Relaxed structures: P-3m1 MgCl2(0001) on P42/mnm TiO2(100)

8 cells of MgCl2(0001) on 7 of TiO2(100), with [14-50] along [02-1]; the film is strained by +4.6% and +0.3% in the plane and −1.4% along its normal. The learned potential PET-MAD placed the film on the substrate, for up to three pairs of terminations. DFT then relaxed up to 6 Å on each side of the interface, with the rest of the substrate held and the rest of the film rigid, and the same atoms of each slab alone.

The interface (64 Cl, 32 Mg, 112 O and 56 Ti atoms), relaxed in r2SCAN+rVV10:
264
Lattice="2.9574 9.175 0 -8.8722 4.5875 0 0 0 53.76" pbc="T T F"
O -2.959 1.715 6.522
O -0.002 1.715 6.522
O -5.917 6.302 6.522
O -2.959 6.302 6.522
O -0.002 6.302 6.522
O -5.917 10.89 6.522
O -2.959 10.89 6.522
Ti -1.482 2.211 7.497
Ti -7.397 6.798 7.497
Ti -4.44 6.799 7.497
Ti -1.482 6.798 7.497
Ti 1.475 6.798 7.497
Ti -4.44 11.386 7.497
Ti -1.482 11.386 7.497
O -5.912 3.413 8.279
O -2.955 3.413 8.279
O 0.003 3.413 8.279
O -5.912 8 8.279
O -2.955 8 8.279
O 0.003 8 8.279
O -5.912 12.588 8.279
O -1.478 1.005 8.865
O -7.393 5.592 8.865
O -4.435 5.592 8.865
O -1.478 5.592 8.865
O 1.48 5.592 8.865
O -4.435 10.18 8.865
O -1.478 10.18 8.865
Ti -5.925 4.555 9.739
Ti -2.967 4.555 9.739
Ti -0.01 4.555 9.739
Ti -5.925 9.142 9.739
Ti -2.967 9.142 9.739
Ti -0.01 9.142 9.739
Ti 2.948 9.142 9.739
O -4.437 3.74 10.634
O -1.479 3.74 10.634
O -7.394 8.327 10.634
O -4.437 8.327 10.634
O -1.479 8.327 10.634
O 1.478 8.327 10.634
O -4.437 12.915 10.634
O 0 1.45 11.148
O -5.914 6.037 11.148
O -2.957 6.037 11.148
O 0 6.037 11.148
O -5.914 10.625 11.148
O -2.957 10.625 11.148
O 0 10.625 11.148
Ti -4.436 2.294 12.052
Ti -1.479 2.294 12.052
Ti -7.394 6.881 12.052
Ti -4.436 6.881 12.052
Ti -1.479 6.881 12.052
Ti 1.479 6.881 12.052
Ti -4.436 11.469 12.052
O -5.915 3.192 12.95
O -2.957 3.192 12.95
O 0 3.192 12.95
O -5.915 7.779 12.95
O -2.957 7.779 12.95
O 0 7.779 12.95
O -5.915 12.367 12.95
O -1.479 0.898 13.448
O -7.394 5.485 13.448
O -4.436 5.485 13.448
O -1.479 5.485 13.448
O 1.479 5.485 13.448
O -4.436 10.073 13.448
O -1.479 10.073 13.448
Ti 0 0 14.346
Ti -5.915 4.588 14.346
Ti -2.957 4.588 14.346
Ti 0 4.588 14.346
Ti -5.915 9.175 14.346
Ti -2.957 9.175 14.346
Ti 0 9.175 14.346
O -4.436 3.689 15.244
O -1.479 3.689 15.244
O -7.394 8.277 15.244
O -4.436 8.277 15.244
O -1.479 8.277 15.244
O 1.479 8.277 15.244
O -4.436 12.864 15.244
O 0 1.396 15.742
O -5.915 5.983 15.742
O -2.957 5.983 15.742
O 0 5.983 15.742
O -5.915 10.571 15.742
O -2.957 10.571 15.742
O 0 10.571 15.742
Ti -4.436 2.294 16.64
Ti -1.479 2.294 16.64
Ti -7.394 6.881 16.64
Ti -4.436 6.881 16.64
Ti -1.479 6.881 16.64
Ti 1.479 6.881 16.64
Ti -4.436 11.469 16.64
O -5.915 3.192 17.538
O -2.957 3.192 17.538
O 0 3.192 17.538
O -5.915 7.779 17.538
O -2.957 7.779 17.538
O 0 7.779 17.538
O -5.915 12.367 17.538
O -1.479 0.898 18.036
O -7.394 5.485 18.036
O -4.436 5.485 18.036
O -1.479 5.485 18.036
O 1.479 5.485 18.036
O -4.436 10.073 18.036
O -1.479 10.073 18.036
Ti 0 0 18.933
Ti -5.915 4.588 18.933
Ti -2.957 4.588 18.933
Ti 0 4.588 18.933
Ti -5.915 9.175 18.933
Ti -2.957 9.175 18.933
Ti 0 9.175 18.933
O -4.436 3.73 19.83
O -1.478 3.731 19.831
O -7.394 8.318 19.831
O -4.437 8.319 19.83
O -1.478 8.32 19.831
O 1.479 8.318 19.832
O -4.437 12.903 19.831
O -2.957 6.025 20.349
O 0 1.434 20.352
O -5.916 6.022 20.352
O 0.002 6.025 20.351
O -5.915 10.606 20.356
O -2.958 10.604 20.355
O 0 10.607 20.352
Ti -7.394 6.854 21.246
Ti -4.435 6.857 21.242
Ti -1.477 6.856 21.245
Ti -4.436 11.434 21.25
Ti -1.478 2.262 21.25
Ti 1.478 6.852 21.251
Ti -1.476 11.434 21.251
O -5.914 3.3 22.096
O -2.955 3.301 22.102
O -0.002 3.3 22.11
O -5.918 7.891 22.104
O -2.956 7.893 22.105
O 0.002 7.89 22.114
O -5.916 12.474 22.107
O -1.48 1.104 22.7
O -7.397 5.698 22.701
O -4.434 5.704 22.692
O -1.475 5.698 22.69
O 1.476 5.693 22.704
O -4.438 10.282 22.71
O -1.477 10.281 22.704
Ti -5.914 4.507 23.471
Ti -2.956 4.514 23.474
Ti 0.001 4.506 23.489
Ti -5.918 9.084 23.493
Ti -2.962 9.086 23.494
Ti 0.001 9.089 23.499
Ti -5.911 13.675 23.488
O -7.382 3.976 24.433
O -4.434 3.994 24.426
O -4.441 8.554 24.448
O -1.485 4.015 24.454
O -7.398 8.573 24.459
O -1.483 8.578 24.459
O 1.485 8.585 24.463
Cl -2.31 6.495 27.249
Cl -0.83 3.042 27.336
Cl 1.393 5.957 27.264
Cl -6.008 7.053 27.27
Cl -0.088 9.422 27.34
Cl -3.773 9.995 27.299
Cl -4.537 3.637 27.391
Cl -5.286 13.419 27.38
Mg 1.146 3.834 28.607
Mg -0.341 7.286 28.609
Mg -4.034 7.851 28.581
Mg -1.08 0.979 28.722
Mg -2.551 4.411 28.663
Mg -6.255 4.99 28.703
Mg -1.82 10.726 28.71
Mg -5.521 11.306 28.663
Cl -5.76 9.181 29.941
Cl -2.796 2.32 30.04
Cl -0.574 5.192 29.956
Cl -4.265 5.784 29.984
Cl -7.957 6.352 30.018
Cl 1.608 8.025 30.004
Cl -2.079 8.593 29.963
Cl -3.561 12.052 30.032
Cl -0.786 3.046 33.062
Cl -4.483 3.619 33.062
Cl 1.432 5.913 33.062
Cl -2.265 6.486 33.062
Cl -5.962 7.06 33.062
Cl -0.047 9.354 33.062
Cl -3.744 9.927 33.062
Cl -5.223 13.367 33.062
Mg -1.034 0.944 34.396
Mg 1.184 3.811 34.396
Mg -2.513 4.385 34.396
Mg -6.21 4.958 34.396
Mg -0.295 7.252 34.396
Mg -3.992 7.825 34.396
Mg -1.774 10.692 34.396
Mg -5.47 11.266 34.396
Cl -2.761 2.283 35.73
Cl -0.543 5.15 35.73
Cl -4.239 5.724 35.73
Cl -7.936 6.297 35.73
Cl 1.675 8.017 35.73
Cl -2.021 8.591 35.73
Cl -5.718 9.164 35.73
Cl -3.5 12.031 35.73
Cl -0.786 3.046 38.824
Cl -4.483 3.619 38.824
Cl 1.432 5.913 38.824
Cl -2.265 6.486 38.824
Cl -5.962 7.06 38.824
Cl -0.047 9.354 38.824
Cl -3.744 9.927 38.824
Cl -5.223 13.367 38.824
Mg -1.034 0.944 40.158
Mg 1.184 3.811 40.158
Mg -2.513 4.385 40.158
Mg -6.21 4.958 40.158
Mg -0.295 7.252 40.158
Mg -3.992 7.825 40.158
Mg -1.774 10.692 40.158
Mg -5.47 11.266 40.158
Cl -2.761 2.283 41.492
Cl -0.543 5.15 41.492
Cl -4.239 5.724 41.492
Cl -7.936 6.297 41.492
Cl 1.675 8.017 41.492
Cl -2.021 8.591 41.492
Cl -5.718 9.164 41.492
Cl -3.5 12.031 41.492
Cl -0.764 3.021 44.572
Cl -4.461 3.594 44.572
Cl 1.454 5.888 44.572
Cl -2.243 6.461 44.572
Cl -5.939 7.035 44.572
Cl -0.024 9.328 44.572
Cl -3.721 9.902 44.572
Cl -5.2 13.342 44.572
Mg -1.012 0.919 45.905
Mg 1.206 3.786 45.905
Mg -2.491 4.359 45.905
Mg -6.188 4.933 45.905
Mg -0.273 7.226 45.905
Mg -3.97 7.8 45.905
Mg -1.752 10.667 45.905
Mg -5.448 11.241 45.905
Cl -2.736 2.259 47.25
Cl -0.518 5.126 47.25
Cl -4.214 5.699 47.25
Cl -7.911 6.273 47.25
Cl 1.7 7.993 47.25
Cl -1.996 8.566 47.25
Cl -5.693 9.14 47.25
Cl -3.475 12.007 47.25

The strained slab of P-3m1 MgCl2(0001) alone (64 Cl and 32 Mg atoms), relaxed in r2SCAN+rVV10:
96
Lattice="2.9574 9.175 0 -8.8722 4.5875 0 0 0 33.6" pbc="T T F"
Cl -0.835 3.079 6.832
Cl -4.533 3.653 6.832
Cl 1.383 5.946 6.832
Cl -2.313 6.521 6.832
Cl -6.01 7.093 6.832
Cl -0.095 9.386 6.832
Cl -3.791 9.963 6.832
Cl -5.271 13.402 6.831
Mg -1.084 0.98 8.175
Mg 1.134 3.846 8.176
Mg -2.563 4.421 8.175
Mg -6.26 4.994 8.176
Mg -0.344 7.287 8.176
Mg -4.041 7.863 8.175
Mg -1.822 10.729 8.175
Mg -5.52 11.302 8.175
Cl -2.806 2.315 9.508
Cl -0.589 5.182 9.508
Cl -4.286 5.758 9.507
Cl -7.983 6.328 9.509
Cl 1.629 8.05 9.507
Cl -2.066 8.622 9.507
Cl -5.765 9.197 9.508
Cl -3.546 12.063 9.508
Cl -0.783 3.042 12.581
Cl -4.479 3.615 12.581
Cl 1.435 5.909 12.581
Cl -2.261 6.482 12.581
Cl -5.958 7.056 12.581
Cl -0.043 9.349 12.581
Cl -3.74 9.923 12.581
Cl -5.219 13.363 12.581
Mg -1.03 0.94 13.915
Mg 1.188 3.807 13.915
Mg -2.509 4.38 13.915
Mg -6.206 4.954 13.915
Mg -0.291 7.248 13.915
Mg -3.988 7.821 13.915
Mg -1.77 10.688 13.915
Mg -5.466 11.262 13.915
Cl -2.757 2.279 15.249
Cl -0.539 5.146 15.249
Cl -4.236 5.72 15.249
Cl -7.932 6.293 15.249
Cl 1.679 8.013 15.249
Cl -2.018 8.587 15.249
Cl -5.714 9.16 15.249
Cl -3.496 12.027 15.249
Cl -0.783 3.042 18.343
Cl -4.479 3.615 18.343
Cl 1.435 5.909 18.343
Cl -2.261 6.482 18.343
Cl -5.958 7.056 18.343
Cl -0.043 9.349 18.343
Cl -3.74 9.923 18.343
Cl -5.219 13.363 18.343
Mg -1.03 0.94 19.677
Mg 1.188 3.807 19.677
Mg -2.509 4.38 19.677
Mg -6.206 4.954 19.677
Mg -0.291 7.248 19.677
Mg -3.988 7.821 19.677
Mg -1.77 10.688 19.677
Mg -5.466 11.262 19.677
Cl -2.757 2.279 21.011
Cl -0.539 5.146 21.011
Cl -4.236 5.72 21.011
Cl -7.932 6.293 21.011
Cl 1.679 8.013 21.011
Cl -2.018 8.587 21.011
Cl -5.714 9.16 21.011
Cl -3.496 12.027 21.011
Cl -0.76 3.017 24.091
Cl -4.457 3.59 24.091
Cl 1.458 5.884 24.091
Cl -2.239 6.457 24.091
Cl -5.936 7.03 24.091
Cl -0.021 9.324 24.091
Cl -3.717 9.898 24.091
Cl -5.196 13.338 24.091
Mg -1.008 0.915 25.424
Mg 1.21 3.782 25.424
Mg -2.487 4.355 25.424
Mg -6.184 4.929 25.424
Mg -0.269 7.222 25.424
Mg -3.966 7.796 25.424
Mg -1.748 10.663 25.424
Mg -5.444 11.236 25.424
Cl -2.732 2.255 26.769
Cl -0.514 5.122 26.769
Cl -4.211 5.695 26.769
Cl -7.907 6.269 26.769
Cl 1.704 7.989 26.769
Cl -1.993 8.562 26.769
Cl -5.689 9.136 26.769
Cl -3.471 12.003 26.769
